Relaxed surfaces of YFeMnO4 (P2/m)

Miller indices refer to the conventional cell with roughly a = 6.1 Å, b = 3.5 Å, c = 8.5 Å, beta = 103.7°. A slab's termination, or an adsorbate's site, needn't be the most stable one. Unless it was free, the lattice is the bulk crystal's, which may come from another functional.

A (001) slab (4 Fe, 4 Mn, 16 O and 4 Y atoms), relaxed in r2SCAN:
28
Lattice="3.4863 0 0 0 6.0723 0 0 0 30.1783" pbc="T T F"
O 0 0.114 7.558
O 1.743 2.949 7.788
Fe 0 1.94 7.941
Mn 1.743 5.108 7.924
O 0 1.898 9.838
O 1.743 5.113 9.947
Y 1.743 3.008 10.726
Y 0 6.046 11.114
O 0 3.908 11.932
O 1.743 1.114 11.965
Mn 1.743 1.017 13.92
Fe 0 4.037 13.85
O 0 5.925 13.925
O 1.743 3.139 14.233
O 1.743 0.902 15.945
Fe 0 0.004 16.328
Mn 1.743 3.025 16.258
O 0 4.189 16.253
O 0 0.133 18.246
O 1.743 2.927 18.213
Y 0 4.068 19.065
Y 1.743 1.033 19.453
O 1.743 5.001 20.231
O 0 2.144 20.34
Fe 0 2.101 22.237
Mn 1.743 5.006 22.254
O 1.743 1.092 22.391
O 0 3.928 22.62

A (20-1) slab (8 Fe, 8 Mn, 32 O and 8 Y atoms), relaxed in r2SCAN with the first 28 atoms held:
56
Lattice="3.4863 0 0 0 16.8614 0 0 0 26.143" pbc="T T F"
O 0 0.823 10.701
O 1.743 9.203 10.664
Fe 0 2.752 10.886
Mn 1.743 11.175 10.91
O 0 4.916 11.094
O 1.743 13.26 11.246
Y 0 8.069 11.564
Y 1.743 16.499 11.564
O 1.743 2.877 11.882
O 0 11.222 12.034
Mn 1.743 4.963 12.218
Fe 0 13.385 12.243
O 0 15.314 12.428
O 1.743 6.934 12.464
O 1.743 0.41 13.679
O 0 8.892 13.715
Mn 1.743 2.382 13.925
Fe 0 10.821 13.9
O 0 12.984 14.109
O 1.743 4.467 14.261
Y 1.743 7.707 14.579
Y 0 16.137 14.579
O 1.743 10.946 14.897
O 0 2.429 15.049
Mn 1.743 13.031 15.233
Fe 0 4.592 15.257
O 0 6.521 15.442
O 1.743 15.003 15.479
O 1.743 1.182 7.613
O 0 9.707 7.785
Mn 1.743 3.078 8.024
Fe 0 11.582 8.186
O 1.743 5.002 8.415
Y 0 0.248 8.547
O 0 13.722 8.507
Y 1.743 8.636 8.556
O 0 2.911 9.026
O 1.743 11.847 8.961
Fe 0 5.379 9.233
Mn 1.743 13.838 9.15
O 0 7.292 9.334
O 1.743 15.747 9.379
O 0 0.053 16.809
O 1.743 8.459 16.764
Fe 0 1.965 16.91
Mn 1.743 10.368 16.993
O 0 4.433 17.117
O 1.743 12.359 17.182
Y 0 7.096 17.596
O 0 10.484 17.636
Y 1.743 15.57 17.587
O 1.743 2.343 17.728
Fe 0 12.623 17.957
Mn 1.743 4.267 18.119
O 0 14.499 18.358
O 1.743 6.162 18.53

A (10-1) slab (4 Fe, 4 Mn, 16 O and 4 Y atoms), relaxed in r2SCAN with the first 12 atoms held:
28
Lattice="3.4863 0 0 0 9.2952 0 0 0 26.3205" pbc="T T F"
Mn 1.743 3.505 11.347
O 1.743 8.02 11.252
Y 0 6.655 11.735
Mn 1.743 0.51 12.124
O 1.743 5.29 12.219
O 1.743 2.374 13.118
O 0 0.19 13.202
O 0 6.736 14.037
Fe 0 2.169 14.101
Y 1.743 5.335 14.469
Fe 0 8.501 14.838
O 0 3.933 14.902
O 1.743 4.878 7.975
O 0 0.099 8.595
Fe 0 4.897 8.643
Y 1.743 8.117 9.055
Fe 0 1.727 9.548
O 0 6.666 9.47
O 0 3.686 10.173
O 1.743 1.531 10.437
O 0 1.334 15.795
O 1.743 8.39 15.792
Mn 1.743 0.852 16.799
O 1.743 5.232 16.789
Y 0 3.677 17.102
Mn 1.743 7.042 17.453
O 1.743 2.531 17.74
O 0 7.405 17.896

A (10-1) slab (4 Fe, 4 Mn, 16 O and 4 Y atoms), relaxed in r2SCAN with the first 11 atoms held:
28
Lattice="3.4863 0 0 0 9.2952 0 0 0 26.3311" pbc="T T F"
Fe 0 1.846 11.235
O 0 6.574 11.3
O 0 3.825 12.135
O 1.743 1.641 12.219
O 1.743 8.02 13.118
Mn 1.743 3.505 13.213
Y 0 6.655 13.602
Mn 1.743 0.51 13.99
O 1.743 5.29 14.085
O 1.743 2.374 14.984
O 0 0.19 15.068
O 1.743 1.691 7.55
Y 0 0.398 8.253
Mn 1.743 3.173 8.629
O 1.743 8.358 8.579
O 0 2.636 9.508
O 1.743 4.795 9.671
O 0 0.084 10.528
Fe 0 4.848 10.533
Y 1.743 7.956 10.697
O 0 6.632 15.9
Fe 0 2.229 15.978
Y 1.743 5.179 16.239
Fe 0 8.373 16.598
O 0 3.973 16.725
O 1.743 8.36 17.5
O 0 1.385 17.768
Mn 1.743 0.866 18.233

A (100) slab (8 Fe, 8 Mn, 32 O and 8 Y atoms), relaxed in r2SCAN:
56
Lattice="6.9726 0 0 0 8.6133 0 0 0 27.1022" pbc="T T F"
Y 0 8.022 7.976
O 0 5.894 8.546
O 3.486 5.486 8.879
O 0 1.344 9.037
O 1.774 7.73 9.024
O 5.199 7.73 9.024
Fe 0 3.212 9.168
Fe 3.486 3.588 9.304
Mn 1.726 5.906 9.397
Mn 5.247 5.906 9.397
O 3.486 1.77 9.546
O 1.563 4.023 9.844
O 5.409 4.023 9.844
Y 1.801 0.772 10.536
Y 5.171 0.772 10.536
O 1.816 6.17 11.509
O 5.156 6.17 11.509
O 0 8.485 11.619
O 3.486 0.029 11.841
Mn 1.709 4.113 11.957
Mn 5.263 4.113 11.957
O 1.607 2.152 12.303
O 5.366 2.152 12.303
Fe 0 6.692 12.305
Fe 3.486 6.796 12.268
O 3.486 4.166 13.012
O 0 4.698 12.952
Y 3.486 1.74 13.533
Y 0 1.124 13.569
O 0 7.31 14.091
O 3.486 6.779 14.15
O 1.88 0.711 14.799
O 5.093 0.711 14.799
Fe 0 4.68 14.834
Fe 3.486 4.784 14.797
Mn 1.777 7.364 15.145
Mn 5.196 7.364 15.145
O 0 2.834 15.261
O 3.486 2.992 15.483
O 1.67 5.306 15.593
O 5.303 5.306 15.593
Y 1.685 2.091 16.567
Y 5.288 2.091 16.567
O 1.923 7.453 17.258
O 5.05 7.453 17.258
O 0 1.093 17.557
Mn 1.761 5.57 17.705
Mn 5.212 5.57 17.705
Fe 0 7.889 17.798
Fe 3.486 8.264 17.934
O 3.486 1.519 18.066
O 1.713 3.746 18.078
O 5.26 3.746 18.078
O 0 5.991 18.224
O 3.486 5.582 18.556
Y 3.486 3.454 19.126
